Relaxed surfaces of Y2Pd6B (Fm-3m)

Miller indices refer to the conventional cell with roughly a = 8.4 Å. A slab's termination, or an adsorbate's site, needn't be the most stable one. Unless it was free, the lattice is the bulk crystal's, which may come from another functional.

A (111) slab with C added as an adsorbate (2 B, 1 C, 12 Pd and 4 Y atoms), relaxed in RPBE with the first 9 atoms held:
19
Lattice="6.0021 0 0 -3.0011 5.198 0 0 0 22.6987" pbc="T T F"
Y 0 0 6.424
Pd 3.001 0.03 6.406
Pd 1.526 2.584 6.406
Pd 4.476 2.584 6.406
B 0 3.465 7.595
Y 3.001 1.733 8.777
Pd 0 1.707 8.91
Pd -1.522 4.344 8.91
Pd 1.522 4.344 8.91
Pd 4.557 0.835 11.179
Pd 1.482 0.899 11.322
Pd 2.964 3.465 11.322
Y -0.111 3.529 11.499
B 3.224 1.604 12.595
Y 5.633 0.213 13.745
Pd 1.498 2.6 13.68
Pd 2.613 0.193 14.119
Pd 4.141 2.839 14.119
C -0.043 3.49 14.369

A (111) slab (2 B, 12 Pd and 4 Y atoms), relaxed in RPBE with the first 9 atoms held:
18
Lattice="6.0021 0 0 -3.0011 5.198 0 0 0 22.6987" pbc="T T F"
Y 0 0 6.424
Pd 3.001 0.03 6.406
Pd 1.526 2.584 6.406
Pd 4.476 2.584 6.406
B 0 3.465 7.595
Y 3.001 1.733 8.777
Pd 0 1.707 8.91
Pd -1.522 4.344 8.91
Pd 1.522 4.344 8.91
Pd 1.484 0.851 11.289
Pd 4.528 0.851 11.291
Pd 3.006 3.487 11.289
Y 0.003 3.463 11.424
B 3.006 1.73 12.603
Pd -1.467 2.608 13.795
Pd 1.482 2.609 13.798
Y -2.991 5.192 13.779
Pd 0.009 5.164 13.795

A (111) slab with CH3 added as an adsorbate (2 B, 1 C, 3 H, 12 Pd and 4 Y atoms), relaxed in RPBE with the first 9 atoms held:
22
Lattice="6.0021 0 0 -3.0011 5.198 0 0 0 22.6987" pbc="T T F"
Y 0 0 6.424
Pd 3.001 0.03 6.406
Pd 1.526 2.584 6.406
Pd 4.476 2.584 6.406
B 0 3.465 7.595
Y 3.001 1.733 8.777
Pd 0 1.707 8.91
Pd -1.522 4.344 8.91
Pd 1.522 4.344 8.91
Pd 1.508 0.853 11.286
Pd 4.569 0.85 11.28
Pd 2.991 3.512 11.339
Y 0.026 3.464 11.373
B 3.066 1.736 12.557
Pd -1.396 2.634 13.721
Pd 0.15 5.155 13.709
Pd 1.593 2.56 13.847
Y 0.125 0.026 13.859
C 0.949 1.664 15.802
H -0.13 1.536 16.021
H 1.491 0.739 16.078
H 1.296 2.442 16.492

A (111) slab with CH3 added as an adsorbate (2 B, 1 C, 3 H, 12 Pd and 4 Y atoms), relaxed in RPBE with the first 9 atoms held:
22
Lattice="6.0021 0 0 -3.0011 5.198 0 0 0 22.6987" pbc="T T F"
Y 0 0 6.424
Pd 3.001 0.03 6.406
Pd 1.526 2.584 6.406
Pd 4.476 2.584 6.406
B 0 3.465 7.595
Y 3.001 1.733 8.777
Pd 0 1.707 8.91
Pd -1.522 4.344 8.91
Pd 1.522 4.344 8.91
Pd 4.57 0.827 11.285
Pd 1.495 0.865 11.319
Pd 3 3.471 11.319
Y 0.01 3.46 11.385
B 3.075 1.69 12.584
Pd -1.388 2.552 13.755
Pd 0.097 5.124 13.755
Y -2.919 5.151 13.77
Pd 1.575 2.556 13.878
C 1.382 2.668 16.032
H 1.387 1.641 16.422
H 0.482 3.187 16.37
H 2.273 3.176 16.422

A (111) slab with CH3 added as an adsorbate (2 B, 1 C, 3 H, 12 Pd and 4 Y atoms), relaxed in RPBE with the first 9 atoms held:
22
Lattice="6.0021 0 0 -3.0011 5.198 0 0 0 22.6987" pbc="T T F"
Y 0 0 6.424
Pd 3.001 0.03 6.406
Pd 1.526 2.584 6.406
Pd 4.476 2.584 6.406
B 0 3.465 7.595
Y 3.001 1.733 8.777
Pd 0 1.707 8.91
Pd -1.522 4.344 8.91
Pd 1.522 4.344 8.91
Pd 4.57 0.847 11.282
Pd 1.509 0.86 11.287
Pd 2.989 3.509 11.343
Y 0.019 3.467 11.379
B 3.072 1.735 12.566
Pd -1.393 2.622 13.737
Pd 0.135 5.159 13.722
Y 0.124 0.038 13.824
Pd 1.593 2.574 13.856
C 1.017 1.905 15.874
H 0.353 1.036 16.088
H 1.973 1.691 16.368
H 0.528 2.75 16.369
